Relaxed structures: P2/c GdTaO4(001) on I-4 Cu2ZnSnS4(100)

2 cells of GdTaO4(001) on 1 of Cu2ZnSnS4(100), with [010] along [010]; the film is strained by +4.7% and −1.2% in the plane and −1.1% along its normal. The learned potential PET-MAD placed the film on the substrate, for up to three pairs of terminations. DFT then relaxed up to 6 Å on each side of the interface, with the rest of the substrate held and the rest of the film rigid, and the same atoms of each slab alone.

The interface (18 Cu, 14 Gd, 56 O, 36 S, 9 Sn, 14 Ta and 9 Zn atoms), relaxed in r2SCAN+rVV10:
156
Lattice="5.3958 0 0 0 10.7689 0 0 0 56" pbc="T T F"
S 1.429 9.623 6.606
S 3.938 6.584 6.671
Sn 2.661 8.156 7.92
Cu 0.255 10.191 8.313
Zn 5.148 5.97 8.371
Cu 2.686 2.675 9.138
S 1.24 1.166 9.464
S 4.138 4.163 9.516
S 1.423 6.748 9.614
S 4.058 9.38 9.595
Cu 2.729 5.372 10.891
Cu 0.019 8.05 10.875
Zn 2.709 10.719 10.889
Sn 0.029 2.676 10.98
S 4.102 6.687 12.191
S 1.262 9.462 12.229
S 1.463 4.11 12.325
S 3.975 1.28 12.354
Cu 0 0 13.617
Cu 2.698 2.692 13.617
Zn 0 5.385 13.617
Sn 2.698 8.077 13.617
S 1.393 1.3 14.888
S 3.968 4.085 14.922
S 1.305 6.684 15.045
S 4.125 9.469 15.01
Zn 2.698 0 16.315
Sn 0 2.692 16.315
Cu 2.698 5.385 16.315
Cu 0 8.077 16.315
S 4.091 6.684 17.586
S 1.27 9.469 17.62
S 4.003 1.3 17.743
S 1.428 4.085 17.708
Cu 0 0 19.013
Cu 2.698 2.692 19.013
Zn 0 5.385 19.013
Sn 2.698 8.077 19.013
S 1.393 1.3 20.284
S 3.968 4.085 20.318
S 1.305 6.684 20.441
S 4.125 9.469 20.406
Zn 2.698 0 21.711
Sn 0 2.692 21.711
Cu 2.698 5.385 21.711
Cu 0 8.077 21.711
S 4.091 6.684 22.982
S 1.27 9.469 23.016
S 4.003 1.3 23.139
S 1.428 4.085 23.104
Cu 0 0 24.409
Cu 2.698 2.692 24.409
Zn 0 5.385 24.409
Sn 2.698 8.077 24.409
S 1.407 1.273 25.67
S 3.955 4.07 25.714
S 1.331 6.655 25.829
S 4.194 9.446 25.793
Zn 2.806 0.036 27.06
Sn 5.383 2.659 27.075
Cu 2.682 5.337 27.148
Cu 0.084 8.061 27.139
S 4.08 6.71 28.304
S 1.486 9.443 28.342
S 1.35 4.018 28.506
S 3.946 1.382 28.633
Cu 5.25 10.549 29.335
Zn 5.279 5.43 29.739
Cu 2.652 2.75 29.868
Sn 2.812 8.165 29.97
S 1.805 6.166 30.797
S 4.894 8.919 30.893
O 4.591 4.798 31.489
O 4.412 0.86 31.735
O 2.216 3.265 31.758
O 2.239 9.203 31.916
Ta 3.248 4.537 32.697
Gd 0.561 2.083 32.799
Ta 3.57 10.324 32.754
Gd 0.764 7.532 32.932
O 2.268 0.732 33.502
O 2.463 6.063 33.566
O 4.283 3.401 33.909
O 4.406 8.901 33.97
O 5.027 5.953 34.206
O 4.886 0.548 34.251
O 1.562 3.43 34.458
O 1.595 8.713 34.651
Gd 3.223 1.832 35.374
Ta 0.341 4.59 35.353
Gd 3.31 7.205 35.376
Ta 0.316 9.911 35.387
O 1.52 0.377 36.143
O 1.572 5.715 36.18
O 5.015 3.181 36.583
O 5.029 8.55 36.638
O 4.329 0.176 36.756
O 4.348 5.579 36.759
O 2.463 2.917 37.243
O 2.463 8.302 37.243
Gd 0.701 1.474 37.994
Ta 3.606 4.217 38.001
Gd 0.701 6.858 37.994
Ta 3.606 9.601 38.001
O 2.381 0.033 38.761
O 2.381 5.417 38.761
O 4.365 2.819 39.265
O 4.968 5.223 39.333
O 4.365 8.203 39.265
O 4.968 10.608 39.333
O 1.556 2.627 39.841
O 1.556 8.012 39.841
Gd 3.238 1.188 40.608
Ta 0.328 3.827 40.598
Gd 3.238 6.572 40.608
Ta 0.328 9.211 40.598
O 1.472 5.124 41.359
O 1.472 10.509 41.359
O 5.042 2.498 41.884
O 4.285 4.897 41.944
O 5.042 7.882 41.884
O 4.285 10.282 41.944
O 2.463 2.269 42.473
O 2.463 7.653 42.473
Gd 0.701 0.825 43.224
Ta 3.606 3.568 43.231
Gd 0.701 6.21 43.224
Ta 3.606 8.953 43.231
O 2.381 4.769 43.991
O 2.381 10.153 43.991
O 4.377 2.164 44.431
O 4.377 7.548 44.431
O 4.957 4.568 44.608
O 4.957 9.953 44.608
O 1.57 1.965 45.053
O 1.57 7.349 45.053
Gd 3.241 0.493 45.833
Ta 0.329 3.143 45.82
Gd 3.241 5.877 45.833
Ta 0.329 8.527 45.82
O 1.556 4.391 46.588
O 1.556 9.776 46.588
O 4.92 1.75 46.91
O 4.92 7.134 46.91
O 4.433 4.264 47.343
O 4.433 9.649 47.343
O 2.325 1.514 47.716
O 2.325 6.898 47.716
Gd 0.692 0.22 48.354
Ta 3.451 2.898 48.417
Gd 0.692 5.604 48.354
Ta 3.451 8.282 48.417
O 2.264 4.054 49.242
O 2.264 9.438 49.242
O 4.612 2.004 49.5
O 4.612 7.388 49.5

The strained slab of P2/c GdTaO4(001) alone (14 Gd, 56 O and 14 Ta atoms), relaxed in r2SCAN+rVV10:
84
Lattice="5.3958 0 0 0 10.7689 0 0 0 32" pbc="T T F"
O 4.765 0.255 7.073
O 4.765 5.641 7.073
O 2.449 3.599 7.338
O 2.448 8.982 7.338
Gd 0.825 2.043 8.166
Ta 3.614 4.768 8.177
Gd 0.824 7.427 8.166
Ta 3.613 10.151 8.178
O 2.456 0.749 8.852
O 2.455 6.134 8.852
O 4.575 3.376 9.252
O 4.575 8.76 9.252
O 5.038 0.489 9.665
O 5.038 5.874 9.665
O 1.697 3.27 9.979
O 1.697 8.655 9.978
Gd 3.385 1.787 10.761
Ta 0.455 4.477 10.763
Gd 3.385 7.172 10.761
Ta 0.455 9.862 10.763
O 1.683 0.28 11.534
O 1.682 5.664 11.534
O 5.119 3.102 11.991
O 5.119 8.486 11.991
O 4.466 0.119 12.167
O 4.466 5.503 12.167
O 2.576 2.854 12.635
O 2.576 8.238 12.635
Gd 0.813 1.41 13.386
Ta 3.719 4.153 13.393
Gd 0.813 6.795 13.386
Ta 3.719 9.538 13.393
O 2.493 5.354 14.153
O 2.493 10.738 14.153
O 4.478 2.756 14.657
O 5.08 5.16 14.725
O 4.478 8.14 14.657
O 5.08 10.544 14.725
O 1.668 2.564 15.232
O 1.668 7.948 15.232
Gd 3.35 1.124 16
Ta 0.44 3.764 15.99
Gd 3.35 6.509 16
Ta 0.44 9.148 15.99
O 1.585 5.061 16.751
O 1.585 10.445 16.751
O 5.155 2.434 17.276
O 4.397 4.834 17.335
O 5.155 7.819 17.276
O 4.397 10.219 17.335
O 2.576 2.206 17.865
O 2.576 7.59 17.865
Gd 0.813 0.762 18.616
Ta 3.719 3.505 18.623
Gd 0.813 6.147 18.616
Ta 3.719 8.89 18.623
O 2.493 4.706 19.383
O 2.493 10.09 19.383
O 4.489 2.101 19.822
O 4.489 7.485 19.822
O 5.069 4.505 20
O 5.069 9.889 20
O 1.682 1.902 20.445
O 1.682 7.286 20.445
Gd 3.353 0.429 21.225
Ta 0.441 3.08 21.212
Gd 3.353 5.814 21.225
Ta 0.441 8.464 21.212
O 1.668 4.328 21.98
O 1.668 9.713 21.98
O 5.032 1.687 22.302
O 5.032 7.071 22.302
O 4.545 4.201 22.735
O 4.545 9.585 22.735
O 2.437 1.45 23.108
O 2.437 6.835 23.108
Gd 0.805 0.156 23.746
Gd 0.805 5.541 23.746
Ta 3.564 2.834 23.808
Ta 3.564 8.219 23.808
O 2.377 3.991 24.634
O 2.377 9.375 24.634
O 4.725 1.941 24.892
O 4.725 7.325 24.892

The interface (18 Cu, 14 Gd, 56 O, 36 S, 9 Sn, 14 Ta and 9 Zn atoms), relaxed in r2SCAN+rVV10:
156
Lattice="5.3958 0 0 0 10.7689 0 0 0 56" pbc="T T F"
S 1.843 4.797 6.711
S 3.369 6.274 6.815
Sn 2.123 8.341 7.925
Zn 5.387 5.524 8.101
Cu 2.264 3.329 8.301
Cu 0.347 10.395 8.691
S 1.499 1.409 9.234
S 4.068 4.079 9.386
S 4.008 9.297 9.399
S 1.252 6.74 9.609
Cu 2.706 5.37 10.704
Zn 2.773 10.751 10.697
Sn 0.036 2.68 10.789
Cu 5.345 8.118 10.852
S 4.066 6.667 12.056
S 1.294 9.521 12.066
S 4.011 1.289 12.182
S 1.458 4.083 12.165
Cu 0 0 13.461
Cu 2.698 2.692 13.461
Zn 0 5.385 13.461
Sn 2.698 8.077 13.461
S 1.393 1.3 14.732
S 3.968 4.085 14.767
S 1.305 6.684 14.889
S 4.125 9.469 14.854
Zn 2.698 0 16.159
Sn 0 2.692 16.159
Cu 2.698 5.385 16.159
Cu 0 8.077 16.159
S 4.091 6.684 17.43
S 1.27 9.469 17.464
S 4.003 1.3 17.587
S 1.428 4.085 17.552
Cu 0 0 18.857
Cu 2.698 2.692 18.857
Zn 0 5.385 18.857
Sn 2.698 8.077 18.857
S 1.393 1.3 20.128
S 3.968 4.085 20.162
S 4.125 9.469 20.25
S 1.305 6.684 20.285
Zn 2.698 0 21.555
Sn 0 2.692 21.555
Cu 2.698 5.385 21.555
Cu 0 8.077 21.555
S 4.091 6.684 22.826
S 1.428 4.085 22.948
S 1.27 9.469 22.86
S 4.003 1.3 22.983
Cu 0 0 24.253
Cu 2.698 2.692 24.253
Zn 0 5.385 24.253
Sn 2.698 8.077 24.253
S 1.435 1.228 25.487
S 3.951 4.096 25.525
S 1.267 6.757 25.697
S 4.132 9.459 25.674
Sn 5.364 2.6 26.828
Cu 2.724 5.46 26.895
Zn 2.631 10.663 26.984
Cu 0.093 8.205 27.09
S 1.398 4.044 28.114
S 4.046 6.796 28.191
S 3.996 1.222 28.31
S 1.284 9.568 28.577
Cu 2.915 2.96 29.227
Zn 5.231 5.211 29.356
Cu 0.018 0.154 29.757
Sn 2.759 8.024 29.945
S 1.34 6.265 30.719
S 4.25 3.768 30.763
O 4.178 8.281 31.42
O 4.786 0.817 31.463
O 1.573 9.021 31.782
O 1.532 3.266 32.002
Ta 0.176 2.2 32.577
Ta 0.318 7.908 32.594
Gd 2.873 4.943 32.75
Gd 3.214 10.393 32.699
O 1.422 0.944 33.331
O 1.298 6.54 33.487
O 4.749 3.633 33.829
O 4.154 6.682 33.909
O 4.939 9.15 33.866
O 4.246 1.219 34.064
O 2.309 9.219 34.471
O 2.2 3.864 34.589
Ta 3.488 2.642 35.248
Ta 3.476 7.964 35.231
Gd 0.465 5.317 35.252
Gd 0.574 10.736 35.253
O 2.282 1.406 36.007
O 2.267 6.788 36.022
O 4.176 4.002 36.513
O 4.183 9.344 36.511
O 4.864 1.613 36.61
O 4.869 6.959 36.599
O 1.334 4.248 37.114
O 1.334 9.632 37.114
Gd 3.097 0.307 37.865
Ta 0.191 2.948 37.872
Gd 3.097 5.691 37.865
Ta 0.191 8.333 37.872
O 1.417 1.748 38.631
O 1.417 7.132 38.631
O 4.828 4.346 39.135
O 4.828 9.73 39.135
O 4.226 1.942 39.204
O 4.226 7.326 39.204
O 2.242 4.538 39.711
O 2.242 9.922 39.711
Gd 0.56 0.593 40.479
Ta 3.47 3.338 40.468
Gd 0.56 5.977 40.479
Ta 3.47 8.722 40.468
O 2.325 2.041 41.23
O 2.325 7.425 41.23
O 4.909 2.268 41.814
O 4.151 4.667 41.755
O 4.909 7.652 41.814
O 4.151 10.052 41.755
O 1.334 4.896 42.343
O 1.334 10.28 42.343
Gd 3.097 0.955 43.095
Ta 0.191 3.596 43.102
Gd 3.097 6.34 43.095
Ta 0.191 8.981 43.102
O 1.417 2.396 43.861
O 1.417 7.78 43.861
O 4.817 5.001 44.301
O 4.817 10.385 44.301
O 4.237 2.596 44.478
O 4.237 7.981 44.478
O 2.228 5.2 44.924
O 2.228 10.584 44.924
Gd 0.557 1.288 45.704
Ta 3.469 4.022 45.691
Gd 0.557 6.672 45.704
Ta 3.469 9.407 45.691
O 2.242 2.774 46.459
O 2.242 8.158 46.459
O 4.274 0.031 46.781
O 4.274 5.415 46.781
O 4.761 2.901 47.214
O 4.761 8.285 47.214
O 1.473 0.267 47.587
O 1.473 5.651 47.587
Gd 3.106 1.561 48.225
Gd 3.106 6.945 48.225
Ta 0.346 4.267 48.287
Ta 0.346 9.652 48.287
O 1.534 3.111 49.113
O 1.534 8.495 49.113
O 4.581 5.161 49.371
O 4.581 10.546 49.371
